Relaxed surfaces of Mg2Ge (Fm-3m)

Miller indices refer to the conventional cell with roughly a = 6.4 Å. A slab's termination, or an adsorbate's site, needn't be the most stable one. Unless it was free, the lattice is the bulk crystal's, which may come from another functional.

A (110) slab (8 Ge and 16 Mg atoms), relaxed in r2SCAN+rVV10:
24
Lattice="4.4919 0 0 0 12.705 0 0 0 23.3038" pbc="T T F"
Ge 0 6.353 7.16
Mg 2.246 4.871 7.298
Mg 2.246 7.834 7.298
Ge 2.246 3.185 9.379
Mg 0 4.817 9.425
Mg 0 7.888 9.425
Ge 2.246 9.52 9.379
Mg 0 1.77 9.497
Mg 0 10.935 9.497
Ge 0 0 11.514
Mg 2.246 1.599 11.64
Mg 2.246 11.106 11.64
Mg 2.246 4.754 11.664
Mg 2.246 7.951 11.664
Ge 0 6.353 11.79
Mg 0 4.582 13.807
Mg 0 8.123 13.807
Mg 0 1.536 13.879
Ge 2.246 3.167 13.925
Ge 2.246 9.538 13.925
Mg 0 11.169 13.879
Mg 2.246 1.482 16.006
Mg 2.246 11.223 16.006
Ge 0 0 16.144

A (110) slab with O added as an adsorbate (16 Ge, 32 Mg and 1 O atoms), relaxed in r2SCAN+rVV10 with the first 30 atoms held:
49
Lattice="8.9838 0 0 0 12.705 0 0 0 23.3038" pbc="T T F"
Ge 0 6.353 5.91
Ge 4.492 6.353 5.91
Mg 2.246 4.871 6.048
Mg 6.738 4.871 6.048
Mg 2.246 7.834 6.048
Mg 6.738 7.834 6.048
Ge 2.246 3.185 8.129
Ge 6.738 3.185 8.129
Ge 2.246 9.52 8.129
Ge 6.738 9.52 8.129
Mg 0 1.77 8.247
Mg 4.492 1.77 8.247
Mg 0 4.817 8.175
Mg 4.492 4.817 8.175
Mg 0 7.888 8.175
Mg 4.492 7.888 8.175
Mg 0 10.935 8.247
Mg 4.492 10.935 8.247
Ge 0 0 10.264
Ge 4.492 0 10.264
Mg 2.246 1.599 10.39
Mg 6.738 1.599 10.39
Mg 2.246 4.754 10.414
Mg 6.738 4.754 10.414
Mg 2.246 7.951 10.414
Mg 6.738 7.951 10.414
Mg 2.246 11.106 10.39
Mg 6.738 11.106 10.39
Ge 0 6.353 10.54
Ge 4.492 6.353 10.54
Mg 4.491 4.576 12.55
O 0.029 6.353 12.489
Mg 4.492 8.13 12.549
Mg 0.001 1.52 12.604
Mg 4.493 1.526 12.629
Mg 0.001 11.186 12.604
Mg 4.493 11.18 12.629
Ge 2.256 3.143 12.655
Ge 6.731 3.148 12.658
Ge 2.256 9.563 12.654
Ge 6.732 9.557 12.657
Mg 0.003 4.514 12.858
Mg 0.004 8.193 12.858
Mg 2.249 1.478 14.745
Mg 6.739 1.479 14.746
Mg 2.249 11.227 14.745
Mg 6.739 11.227 14.746
Ge 0.002 0 14.881
Ge 4.494 0 14.902

A (110) slab with O added as an adsorbate (16 Ge, 32 Mg and 1 O atoms), relaxed in r2SCAN+rVV10 with the first 30 atoms held:
49
Lattice="8.9838 0 0 0 12.705 0 0 0 23.3038" pbc="T T F"
Ge 0 6.353 5.91
Ge 4.492 6.353 5.91
Mg 2.246 4.871 6.048
Mg 6.738 4.871 6.048
Mg 2.246 7.834 6.048
Mg 6.738 7.834 6.048
Ge 2.246 3.185 8.129
Ge 6.738 3.185 8.129
Ge 2.246 9.52 8.129
Ge 6.738 9.52 8.129
Mg 0 1.77 8.247
Mg 4.492 1.77 8.247
Mg 0 4.817 8.175
Mg 4.492 4.817 8.175
Mg 0 7.888 8.175
Mg 4.492 7.888 8.175
Mg 0 10.935 8.247
Mg 4.492 10.935 8.247
Ge 0 0 10.264
Ge 4.492 0 10.264
Mg 2.246 1.599 10.39
Mg 6.738 1.599 10.39
Mg 2.246 4.754 10.414
Mg 6.738 4.754 10.414
Mg 2.246 7.951 10.414
Mg 6.738 7.951 10.414
Mg 2.246 11.106 10.39
Mg 6.738 11.106 10.39
Ge 0 6.353 10.54
Ge 4.492 6.353 10.54
Mg 8.98 1.578 12.525
Mg 4.492 4.583 12.541
Mg 0 8.138 12.533
Mg 4.481 1.488 12.596
Mg 8.983 4.597 12.572
Mg 4.495 8.124 12.56
Ge 2.255 3.175 12.675
Ge 6.727 3.168 12.687
Ge 2.246 9.54 12.658
Ge 6.742 9.548 12.666
Mg 4.492 11.124 12.655
Mg 0.005 11.187 12.744
Mg 2.404 1.505 14.767
Mg 6.536 1.492 14.777
Mg 2.045 11.127 14.81
O 0.019 11.185 14.84
Mg 6.963 11.16 14.806
Ge 4.471 12.52 14.92
Ge 8.964 0.472 14.956

A (110) slab with O added as an adsorbate (16 Ge, 32 Mg and 1 O atoms), relaxed in r2SCAN+rVV10 with the first 30 atoms held:
49
Lattice="8.9838 0 0 0 12.705 0 0 0 23.3038" pbc="T T F"
Ge 0 6.353 5.91
Ge 4.492 6.353 5.91
Mg 2.246 4.871 6.048
Mg 6.738 4.871 6.048
Mg 2.246 7.834 6.048
Mg 6.738 7.834 6.048
Ge 2.246 3.185 8.129
Ge 6.738 3.185 8.129
Ge 2.246 9.52 8.129
Ge 6.738 9.52 8.129
Mg 0 1.77 8.247
Mg 4.492 1.77 8.247
Mg 0 4.817 8.175
Mg 4.492 4.817 8.175
Mg 0 7.888 8.175
Mg 4.492 7.888 8.175
Mg 0 10.935 8.247
Mg 4.492 10.935 8.247
Ge 0 0 10.264
Ge 4.492 0 10.264
Mg 2.246 1.599 10.39
Mg 6.738 1.599 10.39
Mg 2.246 4.754 10.414
Mg 6.738 4.754 10.414
Mg 2.246 7.951 10.414
Mg 6.738 7.951 10.414
Mg 2.246 11.106 10.39
Mg 6.738 11.106 10.39
Ge 0 6.353 10.54
Ge 4.492 6.353 10.54
Mg 4.545 1.529 12.592
Mg 8.963 1.546 12.633
Ge 6.734 3.207 12.64
Mg 0.01 4.588 12.555
Mg 4.479 4.583 12.552
Mg 0.008 8.12 12.555
Mg 4.476 8.121 12.553
Ge 6.73 9.498 12.642
Mg 4.542 11.176 12.594
Mg 8.957 11.16 12.631
Ge 2.245 3.126 12.739
Ge 2.243 9.581 12.74
Ge 4.707 0.002 14.8
Mg 6.73 1.652 14.806
Mg 6.726 11.048 14.814
Mg 2.498 1.471 14.861
Mg 2.478 11.262 14.855
Ge 8.739 12.7 14.883
O 1.47 0.022 15.595

A (110) slab with O added as an adsorbate (16 Ge, 32 Mg and 1 O atoms), relaxed in r2SCAN+rVV10 with the first 30 atoms held:
49
Lattice="8.9838 0 0 0 12.705 0 0 0 23.3038" pbc="T T F"
Ge 0 6.353 5.91
Ge 4.492 6.353 5.91
Mg 2.246 4.871 6.048
Mg 6.738 4.871 6.048
Mg 2.246 7.834 6.048
Mg 6.738 7.834 6.048
Ge 2.246 3.185 8.129
Ge 6.738 3.185 8.129
Ge 2.246 9.52 8.129
Ge 6.738 9.52 8.129
Mg 0 1.77 8.247
Mg 4.492 1.77 8.247
Mg 0 4.817 8.175
Mg 4.492 4.817 8.175
Mg 0 7.888 8.175
Mg 4.492 7.888 8.175
Mg 0 10.935 8.247
Mg 4.492 10.935 8.247
Ge 0 0 10.264
Ge 4.492 0 10.264
Mg 2.246 1.599 10.39
Mg 6.738 1.599 10.39
Mg 2.246 4.754 10.414
Mg 6.738 4.754 10.414
Mg 2.246 7.951 10.414
Mg 6.738 7.951 10.414
Mg 2.246 11.106 10.39
Mg 6.738 11.106 10.39
Ge 0 6.353 10.54
Ge 4.492 6.353 10.54
Mg 4.463 4.561 12.54
Ge 2.543 9.485 12.499
Mg 4.445 1.524 12.633
Mg 8.944 1.542 12.646
Mg 8.963 4.593 12.554
Mg 4.536 11.204 12.646
Ge 2.216 3.157 12.686
Ge 6.704 3.163 12.673
Mg 4.653 7.964 12.676
Mg 0.081 8.259 12.67
Ge 6.733 9.551 12.667
Mg 8.892 11.182 12.746
O 1.035 9.742 13.697
Mg 2.187 1.444 14.758
Mg 6.641 1.485 14.757
Mg 2.039 11.131 14.76
Mg 6.676 11.22 14.818
Ge 4.386 12.643 14.923
Ge 8.888 0.078 14.951

A (110) slab with O added as an adsorbate (16 Ge, 32 Mg and 1 O atoms, net moment 1.4 μB), relaxed in r2SCAN+rVV10 with the first 30 atoms held:
49
Lattice="8.9838 0 0 0 12.705 0 0 0 23.3038" pbc="T T F"
Ge 0 6.353 5.91
Ge 4.492 6.353 5.91
Mg 2.246 4.871 6.048
Mg 6.738 4.871 6.048
Mg 2.246 7.834 6.048
Mg 6.738 7.834 6.048
Ge 2.246 3.185 8.129
Ge 6.738 3.185 8.129
Ge 2.246 9.52 8.129
Ge 6.738 9.52 8.129
Mg 0 1.77 8.247
Mg 4.492 1.77 8.247
Mg 0 4.817 8.175
Mg 4.492 4.817 8.175
Mg 0 7.888 8.175
Mg 4.492 7.888 8.175
Mg 0 10.935 8.247
Mg 4.492 10.935 8.247
Ge 0 0 10.264
Ge 4.492 0 10.264
Mg 2.246 1.599 10.39
Mg 6.738 1.599 10.39
Mg 2.246 4.754 10.414
Mg 6.738 4.754 10.414
Mg 2.246 7.951 10.414
Mg 6.738 7.951 10.414
Mg 2.246 11.106 10.39
Mg 6.738 11.106 10.39
Ge 0 6.353 10.54
Ge 4.492 6.353 10.54
Mg 4.492 1.519 12.62
Mg 0 1.559 12.6
Ge 2.251 3.134 12.637
Ge 6.733 3.136 12.638
Mg 4.491 4.579 12.571
Mg 4.491 8.124 12.573
Ge 2.251 9.568 12.636
Ge 6.734 9.566 12.638
Mg 0 11.143 12.6
Mg 4.492 11.181 12.619
Mg 0.003 4.715 12.987
Mg 0.004 7.985 12.983
O 0.025 6.351 13.79
Mg 2.247 1.502 14.741
Mg 6.737 1.502 14.742
Mg 2.247 11.193 14.745
Mg 6.737 11.193 14.746
Ge 0 12.701 14.859
Ge 4.492 12.701 14.897

A (110) slab with S added as an adsorbate (16 Ge, 32 Mg and 1 S atoms), relaxed in r2SCAN+rVV10 with the first 30 atoms held:
49
Lattice="8.9838 0 0 0 12.705 0 0 0 23.3038" pbc="T T F"
Ge 0 6.353 5.91
Ge 4.492 6.353 5.91
Mg 2.246 4.871 6.048
Mg 6.738 4.871 6.048
Mg 2.246 7.834 6.048
Mg 6.738 7.834 6.048
Ge 2.246 3.185 8.129
Ge 6.738 3.185 8.129
Ge 2.246 9.52 8.129
Ge 6.738 9.52 8.129
Mg 0 1.77 8.247
Mg 4.492 1.77 8.247
Mg 0 4.817 8.175
Mg 4.492 4.817 8.175
Mg 0 7.888 8.175
Mg 4.492 7.888 8.175
Mg 0 10.935 8.247
Mg 4.492 10.935 8.247
Ge 0 0 10.264
Ge 4.492 0 10.264
Mg 2.246 1.599 10.39
Mg 6.738 1.599 10.39
Mg 2.246 4.754 10.414
Mg 6.738 4.754 10.414
Mg 2.246 7.951 10.414
Mg 6.738 7.951 10.414
Mg 2.246 11.106 10.39
Mg 6.738 11.106 10.39
Ge 0 6.353 10.54
Ge 4.492 6.353 10.54
Mg 0.002 8.139 12.549
Mg -0.001 1.555 12.632
Mg 0.002 4.572 12.569
Mg 4.492 4.558 12.556
Mg 4.492 8.12 12.57
Mg 4.493 11.164 12.551
Mg 8.981 11.212 12.609
Mg 4.495 1.483 12.695
Ge 2.254 3.14 12.66
Ge 6.733 3.142 12.655
Ge 2.251 9.56 12.687
Ge 6.736 9.555 12.681
Mg 2.102 11.22 14.791
Mg 6.856 11.225 14.779
Ge 8.975 0.119 14.905
Mg 2.27 1.618 14.881
Mg 6.731 1.651 14.891
Ge 4.476 12.36 14.98
S 4.507 1.8 15.948

A (110) slab with S added as an adsorbate (16 Ge, 32 Mg and 1 S atoms), relaxed in r2SCAN+rVV10 with the first 30 atoms held:
49
Lattice="8.9838 0 0 0 12.705 0 0 0 23.3038" pbc="T T F"
Ge 0 6.353 5.91
Ge 4.492 6.353 5.91
Mg 2.246 4.871 6.048
Mg 6.738 4.871 6.048
Mg 2.246 7.834 6.048
Mg 6.738 7.834 6.048
Ge 2.246 3.185 8.129
Ge 6.738 3.185 8.129
Ge 2.246 9.52 8.129
Ge 6.738 9.52 8.129
Mg 0 1.77 8.247
Mg 4.492 1.77 8.247
Mg 0 4.817 8.175
Mg 4.492 4.817 8.175
Mg 0 7.888 8.175
Mg 4.492 7.888 8.175
Mg 0 10.935 8.247
Mg 4.492 10.935 8.247
Ge 0 0 10.264
Ge 4.492 0 10.264
Mg 2.246 1.599 10.39
Mg 6.738 1.599 10.39
Mg 2.246 4.754 10.414
Mg 6.738 4.754 10.414
Mg 2.246 7.951 10.414
Mg 6.738 7.951 10.414
Mg 2.246 11.106 10.39
Mg 6.738 11.106 10.39
Ge 0 6.353 10.54
Ge 4.492 6.353 10.54
Ge 2.229 3.059 12.445
Mg 4.487 8.154 12.549
Mg 4.549 1.541 12.601
Mg 8.913 1.54 12.613
Mg 0.005 8.153 12.551
Ge 6.729 3.253 12.697
Mg 0.066 4.661 12.718
Mg 4.413 4.667 12.741
Ge 2.246 9.583 12.686
Ge 6.738 9.579 12.7
Mg 0.005 11.199 12.653
Mg 4.488 11.198 12.651
S 2.284 4.319 14.409
Mg 2.246 11.366 14.735
Mg 6.734 1.59 14.788
Mg 6.739 11.344 14.753
Ge 0.012 0.112 14.898
Ge 4.478 0.112 14.888
Mg 2.25 1.725 14.862

A (110) slab with S added as an adsorbate (16 Ge, 32 Mg and 1 S atoms), relaxed in r2SCAN+rVV10 with the first 30 atoms held:
49
Lattice="8.9838 0 0 0 12.705 0 0 0 23.3038" pbc="T T F"
Ge 0 6.353 5.91
Ge 4.492 6.353 5.91
Mg 2.246 4.871 6.048
Mg 6.738 4.871 6.048
Mg 2.246 7.834 6.048
Mg 6.738 7.834 6.048
Ge 2.246 3.185 8.129
Ge 6.738 3.185 8.129
Ge 2.246 9.52 8.129
Ge 6.738 9.52 8.129
Mg 0 1.77 8.247
Mg 4.492 1.77 8.247
Mg 0 4.817 8.175
Mg 4.492 4.817 8.175
Mg 0 7.888 8.175
Mg 4.492 7.888 8.175
Mg 0 10.935 8.247
Mg 4.492 10.935 8.247
Ge 0 0 10.264
Ge 4.492 0 10.264
Mg 2.246 1.599 10.39
Mg 6.738 1.599 10.39
Mg 2.246 4.754 10.414
Mg 6.738 4.754 10.414
Mg 2.246 7.951 10.414
Mg 6.738 7.951 10.414
Mg 2.246 11.106 10.39
Mg 6.738 11.106 10.39
Ge 0 6.353 10.54
Ge 4.492 6.353 10.54
Mg 4.499 1.538 12.575
Mg 0.033 1.586 12.639
Ge 6.743 3.195 12.638
Mg 0.007 4.606 12.557
Mg 4.495 4.591 12.553
Mg 0.008 8.1 12.557
Mg 4.497 8.116 12.553
Ge 6.745 9.512 12.639
Mg 0.034 11.117 12.637
Mg 4.501 11.167 12.577
Ge 2.254 3.165 12.726
Ge 2.256 9.541 12.728
Mg 6.633 1.579 14.737
Mg 6.632 11.123 14.745
Ge 4.567 0 14.752
Ge 8.722 12.702 14.787
Mg 2.387 1.512 14.878
Mg 2.358 11.232 14.866
S 1.298 0.031 16.486

A (110) slab with S added as an adsorbate (16 Ge, 32 Mg and 1 S atoms, net moment 0.2 μB), relaxed in r2SCAN+rVV10 with the first 30 atoms held:
49
Lattice="8.9838 0 0 0 12.705 0 0 0 23.3038" pbc="T T F"
Ge 0 6.353 5.91
Ge 4.492 6.353 5.91
Mg 2.246 4.871 6.048
Mg 6.738 4.871 6.048
Mg 2.246 7.834 6.048
Mg 6.738 7.834 6.048
Ge 2.246 3.185 8.129
Ge 6.738 3.185 8.129
Ge 2.246 9.52 8.129
Ge 6.738 9.52 8.129
Mg 0 1.77 8.247
Mg 4.492 1.77 8.247
Mg 0 4.817 8.175
Mg 4.492 4.817 8.175
Mg 0 7.888 8.175
Mg 4.492 7.888 8.175
Mg 0 10.935 8.247
Mg 4.492 10.935 8.247
Ge 0 0 10.264
Ge 4.492 0 10.264
Mg 2.246 1.599 10.39
Mg 6.738 1.599 10.39
Mg 2.246 4.754 10.414
Mg 6.738 4.754 10.414
Mg 2.246 7.951 10.414
Mg 6.738 7.951 10.414
Mg 2.246 11.106 10.39
Mg 6.738 11.106 10.39
Ge 0 6.353 10.54
Ge 4.492 6.353 10.54
Mg 4.491 1.522 12.607
Mg 0 1.577 12.597
Ge 2.252 3.138 12.632
Ge 6.731 3.141 12.634
Mg 4.489 4.595 12.597
Mg 4.489 8.11 12.597
Ge 2.252 9.567 12.632
Ge 6.731 9.564 12.634
Mg 0 11.128 12.597
Mg 4.491 11.182 12.607
Mg 0.004 4.815 12.992
Mg 0.003 7.89 12.991
S 0.035 6.353 14.718
Ge 8.982 0 14.843
Mg 2.237 1.531 14.753
Mg 6.743 1.53 14.754
Mg 2.237 11.174 14.754
Mg 6.743 11.174 14.754
Ge 4.49 0 14.865

A (110) slab with S added as an adsorbate (16 Ge, 32 Mg and 1 S atoms), relaxed in r2SCAN+rVV10 with the first 30 atoms held:
49
Lattice="8.9838 0 0 0 12.705 0 0 0 23.3038" pbc="T T F"
Ge 0 6.353 5.91
Ge 4.492 6.353 5.91
Mg 2.246 4.871 6.048
Mg 6.738 4.871 6.048
Mg 2.246 7.834 6.048
Mg 6.738 7.834 6.048
Ge 2.246 3.185 8.129
Ge 6.738 3.185 8.129
Ge 2.246 9.52 8.129
Ge 6.738 9.52 8.129
Mg 0 1.77 8.247
Mg 4.492 1.77 8.247
Mg 0 4.817 8.175
Mg 4.492 4.817 8.175
Mg 0 7.888 8.175
Mg 4.492 7.888 8.175
Mg 0 10.935 8.247
Mg 4.492 10.935 8.247
Ge 0 0 10.264
Ge 4.492 0 10.264
Mg 2.246 1.599 10.39
Mg 6.738 1.599 10.39
Mg 2.246 4.754 10.414
Mg 6.738 4.754 10.414
Mg 2.246 7.951 10.414
Mg 6.738 7.951 10.414
Mg 2.246 11.106 10.39
Mg 6.738 11.106 10.39
Ge 0 6.353 10.54
Ge 4.492 6.353 10.54
Mg 4.492 4.546 12.545
Mg 4.49 8.119 12.542
Ge 6.709 9.564 12.549
Mg 0 11.171 12.507
Mg 0.001 1.539 12.647
Mg 0.001 4.594 12.566
Ge 2.272 9.566 12.551
Mg 4.494 1.443 12.68
Ge 2.253 3.111 12.708
Ge 6.733 3.112 12.708
Mg 4.49 11.121 12.73
Mg 8.982 8.161 13.171
Mg 2.288 1.271 14.75
Mg 6.699 1.278 14.753
Ge 0.001 12.636 14.817
Mg 1.63 10.431 15.003
Mg 7.336 10.444 14.996
Ge 4.496 12.462 14.987
S 8.973 8.715 15.582

A (110) slab (16 Ge and 32 Mg atoms), relaxed in r2SCAN+rVV10 with the first 30 atoms held:
48
Lattice="8.9838 0 0 0 12.705 0 0 0 23.3038" pbc="T T F"
Ge 0 6.353 5.91
Ge 4.492 6.353 5.91
Mg 2.246 4.871 6.048
Mg 6.738 4.871 6.048
Mg 2.246 7.834 6.048
Mg 6.738 7.834 6.048
Ge 2.246 3.185 8.129
Ge 6.738 3.185 8.129
Ge 2.246 9.52 8.129
Ge 6.738 9.52 8.129
Mg 0 1.77 8.247
Mg 4.492 1.77 8.247
Mg 0 4.817 8.175
Mg 4.492 4.817 8.175
Mg 0 7.888 8.175
Mg 4.492 7.888 8.175
Mg 0 10.935 8.247
Mg 4.492 10.935 8.247
Ge 0 0 10.264
Ge 4.492 0 10.264
Mg 2.246 1.599 10.39
Mg 6.738 1.599 10.39
Mg 2.246 4.754 10.414
Mg 6.738 4.754 10.414
Mg 2.246 7.951 10.414
Mg 6.738 7.951 10.414
Mg 2.246 11.106 10.39
Mg 6.738 11.106 10.39
Ge 0 6.353 10.54
Ge 4.492 6.353 10.54
Mg 4.492 8.126 12.547
Mg 0 1.541 12.621
Mg 4.49 1.533 12.628
Mg 0 4.592 12.565
Mg 4.491 4.588 12.555
Mg -0.001 8.122 12.551
Mg -0.001 11.172 12.626
Mg 4.492 11.17 12.632
Ge 2.245 3.169 12.676
Ge 6.737 3.169 12.677
Ge 2.246 9.539 12.674
Ge 6.738 9.538 12.673
Mg 2.246 1.475 14.749
Mg 6.738 1.477 14.748
Mg 2.236 11.222 14.752
Mg 6.745 11.222 14.75
Ge 8.983 0.005 14.886
Ge 4.491 12.702 14.896
